Relaxed structures from a DFT study of an O vacancy near the interface of amorphous SiO2 on amorphous InGaZnO4 (model 2)

They can include metastable forms and reference structures, such as a clean host or a free molecule. Learned potentials proposed many of the starting structures, and made any amorphous part.

A reaction's end (Ga20HIn20O149Si35Zn20, charge +1), relaxed in r2SCAN:
245
Lattice="11 0 0 0 11 0 0 0 26.7144" pbc="T T T"
In 8.393 5.795 0.099
In 10.965 9.046 0.073
O 6.983 1.477 0.181
O 3.513 9.068 0.162
Zn 9.022 1.188 0.25
Zn 10.748 3.531 0.607
O 7.233 3.971 0.555
O 6.703 6.913 0.763
Zn 5.87 0.172 0.927
O 6.766 9.485 0.911
O 9.723 10.569 1.015
Ga 2.527 10.535 1.102
Zn 2.633 7.579 1.228
O 9.692 7.833 1.319
Zn 2.38 2.551 1.738
O 3.92 6.249 1.682
O 4.213 0.095 1.775
O 9.566 2.45 1.835
O 1.419 9.196 1.813
O 1.031 4.087 2.026
O 9.023 5.349 2.147
O 1.62 0.863 2.183
In 8.451 9.26 2.272
Zn 10.641 6.609 2.417
Zn 10.568 0.735 2.457
In 7.876 3.456 2.588
In 5.688 6.657 2.58
O 3.512 3.344 3.026
O 1.442 6.865 2.95
In 2.76 5.253 3.151
O 6.604 2.042 3.407
Ga 4.55 10.309 3.435
O 7.413 7.646 3.503
Ga 1.604 8.622 3.632
O 8.925 10.831 3.563
O 6.69 5.068 3.72
O 3.508 8.816 3.728
O 6.351 10.237 3.74
In 10.991 3.613 3.755
Ga 8.437 5.987 3.894
Zn 4.817 2.414 4.036
Zn 1.919 0.859 4.276
O 0.162 1.666 4.288
Ga 7.37 0.7 4.446
O 4.351 6.307 4.38
O 3.865 0.653 4.5
O 9.089 4.054 4.451
O 10.022 6.74 4.462
O 0.904 10.04 4.625
O 1.503 4.641 5.088
Zn 6.862 8.767 5.078
Zn 10.105 0.096 5.153
Ga 5.557 5.208 5.305
Ga 3.676 7.766 5.447
O 1.76 7.795 5.543
O 8.655 1.334 5.686
O 4.587 3.668 5.675
O 5.069 8.979 5.97
In 0.236 6.316 6.131
O 8.284 9.553 6.114
O 6.196 0.984 6.222
Ga 2.723 3.641 6.159
O 6.585 6.508 6.201
O 2.398 1.812 6.31
H 7.055 4.051 6.41
In 4.324 0.081 6.509
In 9.151 3.197 6.461
Ga 1.088 9.476 6.466
O 10.998 10.97 6.947
O 9.502 5.251 7.042
O 3.946 6.655 6.981
Zn 6.219 2.74 7.192
O 2.719 9.864 7.234
Zn 7.861 0.381 7.31
Ga 0.933 1.455 7.442
Ga 7.791 5.813 7.373
O 10.858 8.317 7.441
O 10.965 3.019 7.494
Zn 5.537 7.705 7.493
Ga 9.046 8.842 7.592
O 2.757 4.134 7.929
O 8.064 2.296 8.126
O 1.042 6.093 8.178
Ga 2.963 5.994 8.365
O 8.223 7.379 8.359
O 4.454 0.601 8.575
Zn 3.375 2.501 8.839
Zn 0.262 4.405 8.836
O 8.358 10.117 8.794
O 5.412 3.078 8.904
O 7.242 5.162 9.037
O 5.418 8.711 9.044
O 1.724 1.397 9.106
Ga 0.65 7.819 9.222
In 3.548 9.711 9.167
O 2.569 7.73 9.517
Ga 8.625 2.696 9.822
O 4.217 5.787 9.767
Ga 8.751 6.127 9.844
Ga 5.658 4.624 9.889
O 0.49 9.571 10.024
O 9.981 1.488 10.142
Zn 9.803 10.553 10.054
O 9.524 4.361 10.185
O 10.336 7.062 10.243
In 7.009 8.912 10.33
In 5.332 1.348 10.382
Ga 0.713 1.94 10.518
O 3.772 2.678 10.806
O 1.068 3.791 10.769
O 3.482 10.575 11.049
O 7.357 2.13 11.08
Ga 3.731 7.068 11.124
O 7.885 7.082 11.17
O 6.083 10.617 11.292
O 8.707 9.708 11.539
Ga 2.767 3.894 11.64
O 5.946 4.727 11.707
In 1.567 10.086 11.731
Zn 10.583 4.634 11.943
O 5.332 7.87 11.856
O 0.929 1.084 12.104
O 3.023 5.658 12.212
In 9.668 7.923 12.255
O 2.723 8.239 12.258
In 7.588 0.355 12.485
Zn 6.949 3.378 12.653
O 10.806 6.278 12.839
In 6.702 6.388 12.774
In 4.394 9.643 12.757
Zn 1.489 7.024 13.165
O 0.316 9.046 13.282
O 2.584 3.397 13.399
O 6.186 1.854 13.487
O 8.102 4.722 13.516
O 10.357 3.451 13.614
O 9.003 0.72 13.831
O 8.183 7.556 13.825
O 2.458 10.462 13.789
In 0.957 2.076 13.902
O 5.656 10.486 14.149
In 3.467 5.044 14.263
O 5.282 6.196 14.388
Si 1.147 9.834 14.474
Si 9.187 4.092 14.581
Si 5.628 0.995 14.757
O 0.181 0.057 14.982
O 2.181 6.481 15.07
Si 9.534 10.979 15.134
O 4.162 1.504 15.235
O 8.972 9.49 15.312
O 8.31 3.023 15.43
Si 8.176 8.098 15.351
O 4.032 8.221 15.582
O 1.66 2.472 15.732
O 9.859 5.02 15.749
Si 5.305 7.219 15.686
O 1.436 8.889 15.741
O 6.603 8.138 15.767
O 6.614 1.146 16.046
Si 2.532 7.75 16.044
Si 3.182 2.394 16.148
O 3.904 3.962 16.147
O 9.205 0.784 16.485
Si 8 1.856 16.499
O 8.867 7.235 16.508
O 5.105 6.208 16.934
Si 9.402 5.833 17.084
Si 4.664 4.735 17.426
O 2.572 7.517 17.625
O 3.179 1.941 17.683
O 5.926 3.881 17.873
O 8.24 5.061 17.903
O 7.988 2.418 18.01
O 10.559 6.168 18.163
O 0.755 0.779 18.413
Si 7.41 3.828 18.53
O 3.632 4.835 18.636
Si 2.024 1.767 18.798
Si 2.584 7.921 19.195
O 1.401 3.183 19.265
O 9.863 9.779 19.266
O 3.001 9.456 19.465
Si 10.859 0.051 19.57
Si 10.859 6.553 19.718
O 1.131 7.54 19.765
O 2.893 1.081 19.984
O 3.651 7.039 20.009
O 7.384 3.867 20.14
Si 3.801 5.448 20.139
O 9.937 1.139 20.363
O 9.692 7.429 20.446
O 0.136 5.154 20.511
Si 2.561 10.601 20.537
Si 9.29 8.992 20.614
O 0.963 10.498 20.633
Si 1.265 3.994 20.662
O 5.267 5.231 20.703
O 2.667 4.732 21.028
O 7.697 9.054 20.977
Si 6.494 4.449 21.37
Si 9.399 0.595 21.803
O 0.989 2.879 21.801
O 9.822 9.981 21.849
O 7.776 0.548 21.903
O 3.185 10.483 21.995
Si 7.238 10.025 22.226
O 5.862 3.255 22.257
O 7.325 5.481 22.264
O 5.646 9.898 22.321
O 10.041 1.522 22.956
Si 4.397 10.625 23.029
Si 0.459 2.279 23.193
O 4.863 1.122 23.404
O 9.593 4.983 23.421
O 8.804 7.406 23.385
Si 8.238 5.884 23.532
Si 5.298 2.65 23.623
O 7.826 9.739 23.722
O 1.385 1.237 24.047
O 3.945 3.388 24.198
O 0.461 3.492 24.251
O 0.912 6.025 24.289
Si 8.854 8.675 24.39
O 3.895 9.937 24.394
Si 10.758 4.905 24.509
O 6.449 2.84 24.768
O 3.184 7.375 24.815
O 7.535 5.645 24.941
O 10.289 9.186 24.854
Si 2.026 6.397 25.399
Si 3.983 8.674 25.383
O 5.559 8.308 25.468
Si 1.201 1.29 25.668
Si 3.452 3.552 25.726
O 8.147 8.19 25.805
O 2.73 4.983 25.926
O 10.221 4.927 26.068
O 10.782 1.852 26.221
O 2.375 2.385 26.278
O 1.516 10.828 26.276
Si 6.358 2.933 26.385
O 1.269 7.17 26.604
Si 6.721 8.251 26.553
O 4.751 3.21 26.688

A reaction's end (Ga20HIn20O149Si35Zn20, charge +1), relaxed in r2SCAN:
245
Lattice="11 0 0 0 11 0 0 0 26.7144" pbc="T T T"
In 8.412 5.757 0.057
In 0.055 9.006 0.064
Zn 9.056 1.117 0.223
O 7.018 1.409 0.181
O 3.552 9.03 0.17
O 7.287 3.915 0.514
Zn 10.749 3.482 0.583
O 6.737 6.873 0.768
O 6.844 9.451 0.923
Zn 5.929 0.132 1.028
O 9.795 10.519 0.999
Ga 2.574 10.501 1.12
Zn 2.73 7.541 1.268
O 9.799 7.777 1.29
Zn 2.361 2.555 1.685
O 4.254 0.005 1.835
O 9.584 2.382 1.792
O 4.018 6.23 1.799
O 1.479 9.156 1.841
O 1.03 4.079 1.99
O 9.115 5.306 2.079
O 1.64 0.848 2.154
In 8.56 9.197 2.236
Zn 10.793 6.469 2.255
Zn 10.586 0.705 2.451
In 7.937 3.427 2.541
In 5.802 6.618 2.651
O 1.529 6.79 2.941
O 3.536 3.305 2.956
In 2.881 5.223 3.243
O 6.616 2.026 3.337
O 7.534 7.631 3.483
Ga 4.557 10.189 3.504
O 8.936 10.815 3.53
O 6.836 5.007 3.673
Ga 1.623 8.532 3.656
O 3.553 8.658 3.708
O 6.375 10.244 3.719
In 0.092 3.569 3.758
Ga 8.582 5.964 3.823
Zn 4.787 2.272 3.913
Zn 1.898 0.77 4.223
O 0.172 1.612 4.287
Ga 7.397 0.723 4.388
O 9.183 4.037 4.407
O 10.145 6.715 4.414
O 3.824 0.577 4.476
O 4.651 6.199 4.584
O 0.911 9.969 4.625
Zn 7.023 8.929 5.045
O 1.609 4.587 5.055
Zn 10.057 0.039 5.176
Ga 5.84 4.805 5.389
Ga 3.735 7.718 5.474
O 8.64 1.395 5.638
O 4.621 3.4 5.619
H 6.12 6.913 5.565
O 1.807 7.741 5.563
O 4.997 9.121 5.913
Ga 2.781 3.564 6.136
O 8.472 9.672 6.086
O 6.188 0.935 6.235
In 0.216 6.32 6.155
O 6.803 7.235 6.182
O 2.408 1.756 6.347
In 9.191 3.239 6.421
In 4.241 0.135 6.521
Ga 1.08 9.469 6.471
O 10.987 10.98 6.946
O 9.379 5.287 6.995
O 4.036 6.808 7.1
Ga 7.569 5.767 7.226
Zn 7.881 0.412 7.272
Zn 6.074 2.598 7.285
O 2.661 9.901 7.285
Ga 0.914 1.46 7.447
O 10.864 8.316 7.449
O 10.992 3.066 7.463
Zn 5.513 8.028 7.539
Ga 9.039 8.835 7.596
O 2.866 4.167 7.859
O 7.994 2.426 8.037
O 1.048 6.08 8.172
Ga 2.976 6.019 8.347
O 8.184 7.372 8.29
O 4.396 0.674 8.592
O 8.328 10.14 8.77
Zn 3.323 2.547 8.867
Zn 0.179 4.447 8.852
O 5.387 3.086 8.988
O 7.135 5.241 8.992
O 1.673 1.433 9.127
Ga 0.639 7.849 9.234
O 5.342 8.858 9.156
In 3.44 9.803 9.214
O 2.534 7.776 9.539
Ga 8.677 6.199 9.74
Ga 8.546 2.763 9.771
O 4.13 5.788 9.817
Ga 5.611 4.674 9.898
O 0.479 9.618 10.035
Zn 9.788 10.594 10.012
O 9.914 1.546 10.059
O 9.453 4.423 10.128
O 10.288 7.101 10.203
In 6.976 8.976 10.377
In 5.219 1.363 10.466
Ga 0.637 1.989 10.515
O 3.673 2.721 10.832
O 0.994 3.841 10.757
O 7.327 2.179 11.062
Ga 3.681 7.121 11.133
O 7.847 7.126 11.136
O 3.452 10.675 11.096
O 6.06 10.667 11.359
O 8.703 9.765 11.52
Ga 2.69 3.971 11.64
O 5.899 4.766 11.717
In 1.524 10.149 11.764
Zn 10.502 4.69 11.915
O 5.289 7.903 11.879
O 0.822 1.128 12.102
O 2.953 5.726 12.233
In 9.634 7.957 12.221
O 2.688 8.311 12.265
In 7.618 0.443 12.449
Zn 6.902 3.417 12.652
O 10.77 6.325 12.811
In 6.669 6.428 12.762
In 4.362 9.681 12.787
Zn 1.447 7.078 13.174
O 0.283 9.074 13.309
O 2.513 3.454 13.396
O 6.165 1.864 13.467
O 8.065 4.762 13.503
O 10.313 3.495 13.587
O 9.002 0.773 13.828
O 8.152 7.595 13.801
O 2.405 10.525 13.804
In 0.907 2.119 13.903
O 5.58 10.509 14.207
In 3.422 5.083 14.268
O 5.251 6.211 14.392
Si 1.111 9.872 14.499
Si 9.15 4.129 14.564
Si 5.588 1.032 14.752
O 0.145 0.089 15.01
Si 9.5 0.015 15.134
O 2.136 6.525 15.068
O 4.127 1.585 15.197
Si 8.151 8.127 15.332
O 8.921 9.532 15.291
O 8.277 3.054 15.407
O 4.007 8.243 15.581
O 1.615 2.506 15.734
O 9.831 5.046 15.734
Si 5.277 7.237 15.686
O 6.584 8.144 15.766
O 1.422 8.935 15.766
O 6.567 1.204 16.044
Si 2.506 7.78 16.05
Si 3.14 2.432 16.14
O 3.845 4.007 16.16
O 9.155 0.812 16.483
Si 7.963 1.897 16.486
O 8.873 7.276 16.48
O 5.069 6.238 16.943
Si 9.382 5.868 17.066
Si 4.633 4.763 17.429
O 2.555 7.516 17.625
O 3.163 1.938 17.662
O 5.905 3.906 17.842
O 8.203 5.114 17.879
O 7.977 2.466 17.992
O 10.542 6.178 18.151
O 0.753 0.773 18.424
Si 7.387 3.871 18.503
O 3.631 4.84 18.664
Si 2.028 1.759 18.796
Si 2.575 7.915 19.197
O 1.412 3.177 19.265
O 9.882 9.765 19.279
O 2.985 9.453 19.454
Si 10.865 0.046 19.586
Si 10.851 6.539 19.711
O 1.127 7.521 19.77
O 2.911 1.073 19.973
O 3.648 7.046 20.018
O 7.361 3.895 20.111
Si 3.793 5.455 20.166
O 9.928 1.125 20.376
O 9.69 7.412 20.448
O 0.121 5.133 20.492
Si 2.572 10.598 20.535
Si 9.303 8.977 20.623
Si 1.26 3.984 20.66
O 0.974 10.515 20.656
O 5.248 5.238 20.757
O 2.647 4.742 21.043
O 7.713 9.038 20.991
Si 6.502 4.451 21.37
Si 9.408 0.576 21.82
O 0.99 2.86 21.793
O 7.787 0.525 21.937
O 9.837 9.964 21.859
O 3.217 10.46 21.982
O 7.373 5.469 22.238
O 5.907 3.236 22.254
O 5.671 9.848 22.349
Si 7.261 9.995 22.253
O 10.061 1.499 22.971
Si 4.418 10.591 23.03
Si 0.485 2.251 23.191
O 4.887 1.091 23.383
O 9.653 4.973 23.403
O 8.848 7.385 23.38
Si 8.287 5.861 23.508
Si 5.342 2.611 23.611
O 7.861 9.708 23.745
O 1.418 1.201 24.03
O 3.996 3.359 24.192
O 0.505 3.464 24.249
O 0.975 5.993 24.311
Si 8.896 8.641 24.401
O 3.908 9.904 24.394
Si 10.808 4.881 24.502
O 6.496 2.77 24.754
O 3.245 7.335 24.831
O 7.565 5.601 24.903
O 10.332 9.15 24.86
Si 2.095 6.351 25.421
Si 4.028 8.648 25.39
O 5.609 8.307 25.478
Si 1.242 1.242 25.654
Si 3.507 3.504 25.721
O 8.189 8.132 25.81
O 2.804 4.941 25.945
O 10.254 4.897 26.052
O 10.819 1.798 26.199
O 2.413 2.345 26.258
O 1.574 10.786 26.273
Si 6.404 2.862 26.371
O 1.352 7.112 26.643
Si 6.766 8.219 26.568
O 4.8 3.141 26.679

A reaction's end (Ga20HIn20O149Si35Zn20, charge +1), relaxed in HSE06:
245
Lattice="11 0 0 0 11 0 0 0 26.7144" pbc="T T T"
In 8.336 5.699 0.056
O 3.527 9.088 0.132
In 10.973 9.057 0.085
Zn 9.012 1.181 0.222
O 6.95 1.429 0.156
O 7.216 3.913 0.548
Zn 10.734 3.532 0.619
O 6.715 6.874 0.751
Zn 5.855 0.099 0.886
O 6.792 9.439 0.917
O 9.733 10.584 1.007
Ga 2.534 10.555 1.097
Zn 2.659 7.603 1.212
O 9.746 7.893 1.374
Zn 2.369 2.583 1.746
O 3.948 6.284 1.703
O 4.22 0.073 1.781
O 9.525 2.437 1.786
O 1.452 9.207 1.807
O 1.003 4.098 2.051
O 9 5.355 2.11
O 1.637 0.882 2.177
In 8.481 9.276 2.273
Zn 10.568 0.771 2.436
Zn 10.66 6.595 2.399
In 7.894 3.451 2.597
In 5.718 6.662 2.583
O 1.463 6.877 2.948
O 3.502 3.377 3.035
In 2.785 5.288 3.153
O 6.612 2.075 3.438
O 7.421 7.653 3.5
Ga 4.547 10.325 3.453
Ga 1.617 8.632 3.627
O 8.915 10.841 3.562
O 6.704 5.083 3.723
In 0.036 3.643 3.816
O 3.51 8.835 3.753
O 6.343 10.257 3.758
Ga 8.451 5.992 3.863
Zn 4.81 2.432 4.042
Zn 1.916 0.858 4.277
O 0.16 1.679 4.256
Ga 7.372 0.713 4.446
O 9.109 4.046 4.426
O 4.362 6.324 4.386
O 10.043 6.702 4.445
O 3.868 0.665 4.523
O 0.911 10.043 4.621
Zn 10.11 0.117 5.143
O 1.516 4.665 5.106
Zn 6.87 8.787 5.075
Ga 5.566 5.223 5.298
O 1.756 7.808 5.546
Ga 3.675 7.777 5.454
O 8.653 1.345 5.688
O 4.597 3.693 5.681
O 5.074 8.983 5.979
In 0.239 6.338 6.134
O 8.293 9.553 6.125
O 6.196 0.982 6.243
Ga 2.739 3.667 6.17
O 6.574 6.494 6.226
O 2.379 1.851 6.301
H 7.088 4.037 6.403
In 4.342 0.071 6.521
In 9.126 3.209 6.456
Ga 1.1 9.493 6.466
O 0.019 10.99 6.93
O 9.5 5.259 7.011
O 3.923 6.683 6.993
Zn 6.225 2.734 7.216
O 2.73 9.877 7.243
Zn 7.872 0.38 7.309
Ga 0.927 1.484 7.435
Ga 7.803 5.821 7.377
O 10.934 3.027 7.489
Zn 5.525 7.707 7.501
O 10.868 8.34 7.451
Ga 9.053 8.846 7.6
O 2.763 4.156 7.937
O 8.069 2.299 8.138
O 1.029 6.103 8.179
Ga 2.95 6.014 8.375
O 8.241 7.378 8.353
O 4.447 0.61 8.584
Zn 0.234 4.418 8.826
O 8.363 10.113 8.8
Zn 3.362 2.519 8.858
O 5.413 3.094 8.923
O 7.236 5.183 9.037
O 1.703 1.433 9.102
O 5.423 8.723 9.051
Ga 0.64 7.833 9.233
In 3.558 9.713 9.171
O 2.555 7.738 9.525
Ga 8.626 2.701 9.831
O 4.213 5.806 9.773
Ga 5.657 4.649 9.892
Ga 8.738 6.147 9.852
O 0.475 9.576 10.051
Zn 9.79 10.558 10.072
O 9.973 1.495 10.174
O 9.513 4.375 10.18
O 10.318 7.083 10.247
In 6.997 8.936 10.34
In 5.339 1.371 10.371
Ga 0.707 1.942 10.531
O 3.774 2.68 10.822
O 1.06 3.786 10.791
O 7.355 2.139 11.086
Ga 3.715 7.067 11.141
O 3.461 10.544 11.052
O 7.864 7.102 11.172
O 6.075 10.645 11.279
O 8.681 9.711 11.548
Ga 2.758 3.886 11.656
O 5.958 4.745 11.707
In 1.557 10.082 11.742
O 5.31 7.877 11.871
Zn 10.574 4.635 11.952
O 0.939 1.087 12.116
O 3.025 5.648 12.22
In 9.645 7.93 12.258
O 2.706 8.232 12.267
In 7.57 0.367 12.483
Zn 6.933 3.385 12.663
O 10.784 6.292 12.825
In 6.685 6.402 12.776
In 4.369 9.639 12.754
Zn 1.463 7.033 13.181
O 0.303 9.042 13.286
O 2.573 3.409 13.417
O 6.187 1.846 13.494
O 8.089 4.708 13.549
O 10.345 3.438 13.62
O 8.164 7.551 13.827
O 2.439 10.452 13.79
O 8.962 0.667 13.853
In 0.953 2.083 13.906
O 5.618 10.488 14.137
In 3.456 5.053 14.27
O 5.271 6.194 14.393
Si 1.131 9.83 14.477
Si 9.178 4.069 14.595
Si 5.616 0.987 14.754
O 0.16 0.044 14.984
O 2.176 6.485 15.068
Si 9.518 10.943 15.149
O 4.161 1.516 15.233
O 8.987 9.446 15.34
O 8.321 2.989 15.444
Si 8.164 8.072 15.359
O 4.027 8.214 15.59
O 1.658 2.449 15.732
Si 5.296 7.213 15.691
O 1.431 8.885 15.739
O 9.861 4.989 15.76
O 6.594 8.13 15.773
O 6.602 1.122 16.041
Si 2.526 7.749 16.043
Si 3.177 2.393 16.149
O 3.885 3.965 16.152
O 9.182 0.742 16.5
Si 7.987 1.822 16.503
O 8.833 7.185 16.505
O 5.096 6.2 16.934
Si 9.399 5.803 17.09
Si 4.663 4.727 17.423
O 2.562 7.503 17.618
O 3.182 1.938 17.681
O 5.932 3.876 17.841
O 8.259 5.017 17.919
O 7.963 2.381 18.012
O 10.554 6.166 18.158
O 0.766 0.779 18.417
Si 7.402 3.798 18.522
O 3.655 4.822 18.649
Si 2.037 1.76 18.802
Si 2.587 7.911 19.184
O 1.42 3.174 19.275
O 9.877 9.781 19.259
O 3.002 9.446 19.439
Si 10.873 0.046 19.569
Si 10.863 6.547 19.71
O 1.14 7.524 19.757
O 2.909 1.064 19.976
O 3.659 7.039 19.996
O 7.352 3.84 20.128
Si 3.808 5.451 20.143
O 9.953 1.133 20.36
O 9.707 7.432 20.436
O 0.138 5.148 20.496
Si 2.574 10.584 20.519
Si 9.307 8.994 20.603
O 0.979 10.489 20.625
Si 1.272 3.997 20.66
O 5.264 5.242 20.727
O 2.665 4.746 21.026
O 7.718 9.054 20.967
Si 6.493 4.443 21.364
Si 9.418 0.59 21.797
O 0.996 2.893 21.805
O 9.838 9.979 21.837
O 7.799 0.54 21.907
O 3.211 10.443 21.968
O 7.356 5.47 22.228
Si 7.269 10.016 22.223
O 5.868 3.259 22.262
O 5.678 9.897 22.312
O 10.056 1.52 22.946
Si 4.417 10.611 23.001
Si 0.465 2.286 23.191
O 4.848 1.119 23.362
O 9.603 4.98 23.42
O 8.813 7.391 23.383
Si 8.246 5.872 23.508
Si 5.29 2.637 23.61
O 7.853 9.721 23.718
O 1.389 1.248 24.044
O 3.944 3.378 24.188
O 0.459 3.494 24.25
O 0.918 6.02 24.296
Si 8.869 8.651 24.394
O 3.932 9.923 24.369
Si 10.761 4.906 24.511
O 6.432 2.803 24.762
O 3.197 7.377 24.799
O 7.514 5.618 24.897
O 10.296 9.161 24.871
Si 2.042 6.402 25.39
Si 4.002 8.67 25.366
O 5.574 8.295 25.477
Si 1.203 1.307 25.664
Si 3.453 3.553 25.711
O 8.161 8.152 25.801
O 2.756 4.994 25.911
O 10.207 4.926 26.061
O 10.785 1.86 26.211
O 2.366 2.408 26.271
O 1.528 10.851 26.274
Si 6.335 2.884 26.376
O 1.296 7.176 26.596
Si 6.742 8.215 26.552
O 4.74 3.193 26.675

A reaction's end (Ga20HIn20O149Si35Zn20, charge +1), relaxed in HSE06:
245
Lattice="11 0 0 0 11 0 0 0 26.7144" pbc="T T T"
In 8.309 5.707 0.023
O 6.913 1.434 0.136
O 3.521 9.118 0.126
In 10.957 9.079 0.072
Zn 8.98 1.188 0.194
O 7.181 3.922 0.516
Zn 10.687 3.549 0.62
O 6.685 6.885 0.712
Zn 5.828 0.098 0.872
O 6.777 9.448 0.902
O 9.71 10.601 0.998
Ga 2.515 10.585 1.094
Zn 2.632 7.637 1.199
O 9.733 7.911 1.356
O 9.471 2.436 1.746
Zn 2.299 2.613 1.732
O 3.909 6.301 1.673
O 4.204 0.1 1.786
O 1.437 9.233 1.799
O 0.943 4.119 2.071
O 8.966 5.37 2.062
O 1.621 0.9 2.176
In 8.468 9.282 2.257
Zn 10.539 0.791 2.413
Zn 10.638 6.595 2.369
In 5.684 6.681 2.532
In 7.857 3.458 2.555
O 1.435 6.908 2.929
O 3.46 3.397 3.009
In 2.738 5.311 3.118
O 6.602 2.069 3.435
O 7.386 7.651 3.471
Ga 4.514 10.336 3.452
Ga 1.594 8.657 3.62
O 8.884 10.824 3.572
O 6.655 5.09 3.654
Ga 8.42 5.995 3.82
O 3.484 8.851 3.763
O 6.307 10.251 3.76
Zn 4.772 2.397 3.927
In 10.995 3.663 3.868
O 0.089 1.679 4.197
Zn 1.871 0.885 4.294
Ga 7.351 0.693 4.441
O 9.047 4.079 4.377
O 4.315 6.344 4.359
O 10.014 6.702 4.401
O 3.841 0.672 4.54
O 0.885 10.06 4.623
Zn 6.851 8.763 5.05
Zn 10.095 0.145 5.143
O 1.499 4.702 5.076
Ga 5.54 5.26 5.221
O 1.732 7.827 5.532
Ga 3.648 7.78 5.469
O 4.602 3.691 5.603
O 8.603 1.286 5.737
O 5.075 8.951 5.982
Ga 2.709 3.676 6.103
In 0.219 6.403 6.099
O 6.158 0.974 6.244
O 2.215 1.907 6.211
O 6.577 6.42 6.224
O 8.227 9.494 6.167
In 8.737 3.266 6.399
Ga 1.066 9.514 6.472
In 4.356 10.989 6.513
Zn 6.035 2.895 6.841
O 10.989 10.99 6.935
O 3.919 6.689 6.996
O 9.571 5.382 7.095
O 2.72 9.835 7.226
Zn 7.805 0.268 7.301
Ga 0.784 1.565 7.393
O 10.624 2.98 7.402
Ga 7.748 5.662 7.411
O 10.842 8.321 7.447
Zn 5.559 7.666 7.511
Ga 9.001 8.742 7.618
O 2.877 4.123 7.856
O 1.058 6.071 8.16
Ga 2.962 5.958 8.366
O 8.104 7.317 8.364
O 7.962 2.049 8.472
Zn 10.859 4.541 8.531
O 4.367 0.596 8.569
H 7.041 2.4 8.622
Zn 3.377 2.477 8.775
O 5.588 2.988 8.799
O 8.372 10.035 8.824
O 1.649 1.549 9.027
O 5.419 8.741 9.034
O 7.232 5.101 9.13
Ga 0.649 7.785 9.221
In 3.526 9.661 9.165
O 2.57 7.698 9.529
O 4.223 5.743 9.769
Ga 5.609 4.5 9.936
Ga 8.689 6.136 9.868
O 0.522 9.546 10.035
Ga 8.72 2.656 10.059
Zn 9.813 10.505 10.071
O 9.556 4.353 10.199
O 10.28 7.078 10.201
O 10.041 1.435 10.261
In 7.006 8.907 10.335
In 5.286 1.269 10.371
Ga 0.759 1.972 10.548
O 3.96 2.864 10.692
O 1.129 3.748 10.953
O 3.498 10.581 11.032
Ga 3.746 7.033 11.127
O 7.369 2.124 11.208
O 7.877 7.099 11.207
O 6.093 10.613 11.296
O 8.693 9.701 11.565
Ga 2.837 3.88 11.679
In 1.587 10.068 11.738
O 5.949 4.717 11.751
O 5.33 7.856 11.856
Zn 10.667 4.655 11.957
O 1.056 1.082 12.111
O 3.051 5.651 12.25
O 2.742 8.237 12.236
In 9.657 7.933 12.271
In 7.565 0.337 12.534
Zn 6.913 3.37 12.745
In 4.396 9.619 12.749
O 10.825 6.32 12.809
In 6.707 6.38 12.79
Zn 1.514 7.034 13.181
O 0.341 9.046 13.279
O 2.753 3.342 13.429
O 6.17 1.825 13.551
O 10.391 3.437 13.633
O 8.111 4.689 13.579
O 8.184 7.544 13.844
O 2.492 10.423 13.792
O 8.988 0.64 13.873
In 1.025 2.103 13.884
O 5.654 10.454 14.143
In 3.52 5.043 14.284
O 5.312 6.207 14.413
Si 1.172 9.824 14.475
Si 9.212 4.046 14.609
Si 5.632 0.942 14.8
O 0.208 0.042 14.983
O 2.222 6.474 15.064
Si 9.568 10.926 15.163
O 4.178 1.442 15.309
Si 8.196 8.064 15.376
O 9.051 9.421 15.359
O 8.357 2.957 15.454
O 4.059 8.21 15.618
O 1.693 2.472 15.72
Si 5.336 7.219 15.716
O 1.458 8.869 15.734
O 9.892 4.966 15.777
O 6.627 8.145 15.799
Si 2.554 7.737 16.047
O 6.643 1.074 16.068
Si 3.204 2.384 16.165
O 3.939 3.944 16.155
O 9.227 0.719 16.518
Si 8.025 1.791 16.516
O 8.843 7.157 16.518
O 5.139 6.19 16.948
Si 9.423 5.782 17.102
Si 4.696 4.717 17.432
O 2.57 7.489 17.622
O 3.175 1.958 17.703
O 5.956 3.86 17.864
O 8.293 4.989 17.937
O 7.988 2.357 18.023
O 10.573 6.162 18.169
O 0.754 0.796 18.412
Si 7.429 3.773 18.535
O 3.663 4.826 18.636
Si 2.02 1.777 18.809
Si 2.589 7.916 19.183
O 9.854 9.794 19.248
O 1.404 3.192 19.276
O 3.003 9.454 19.426
Si 10.858 0.055 19.556
Si 10.869 6.562 19.718
O 1.141 7.544 19.76
O 2.883 1.074 19.987
O 3.657 7.043 19.999
O 7.372 3.815 20.141
Si 3.816 5.455 20.13
O 9.946 1.146 20.352
O 9.704 7.447 20.431
O 0.15 5.172 20.519
Si 2.557 10.584 20.508
Si 9.294 9.006 20.594
O 0.962 10.479 20.602
Si 1.276 4.012 20.664
O 5.285 5.251 20.684
O 2.682 4.744 21.02
O 7.704 9.065 20.959
Si 6.497 4.449 21.349
Si 9.405 0.604 21.787
O 0.997 2.903 21.803
O 9.824 9.993 21.828
O 7.786 0.555 21.893
O 3.187 10.433 21.958
O 7.356 5.486 22.203
Si 7.252 10.032 22.21
O 5.84 3.287 22.251
O 5.662 9.915 22.302
O 10.042 1.538 22.935
Si 4.394 10.625 22.985
Si 0.453 2.298 23.183
O 4.811 1.14 23.328
O 9.596 4.994 23.406
O 8.81 7.408 23.366
Si 8.241 5.889 23.486
Si 5.255 2.655 23.59
O 7.837 9.736 23.704
O 1.37 1.257 24.038
O 3.911 3.393 24.175
O 0.45 3.508 24.241
O 0.905 6.037 24.284
Si 8.858 8.67 24.376
O 3.911 9.951 24.361
Si 10.751 4.92 24.499
O 6.399 2.808 24.741
O 3.183 7.4 24.796
O 7.495 5.634 24.866
O 10.281 9.188 24.858
Si 2.025 6.424 25.381
Si 3.986 8.697 25.356
O 5.56 8.328 25.453
Si 1.176 1.323 25.655
Si 3.423 3.569 25.7
O 8.148 8.165 25.781
O 2.736 5.014 25.903
O 10.192 4.94 26.047
O 10.757 1.874 26.198
O 2.332 2.43 26.264
O 1.507 10.87 26.271
Si 6.302 2.887 26.353
Si 6.728 8.233 26.526
O 1.275 7.2 26.581
O 4.71 3.201 26.66
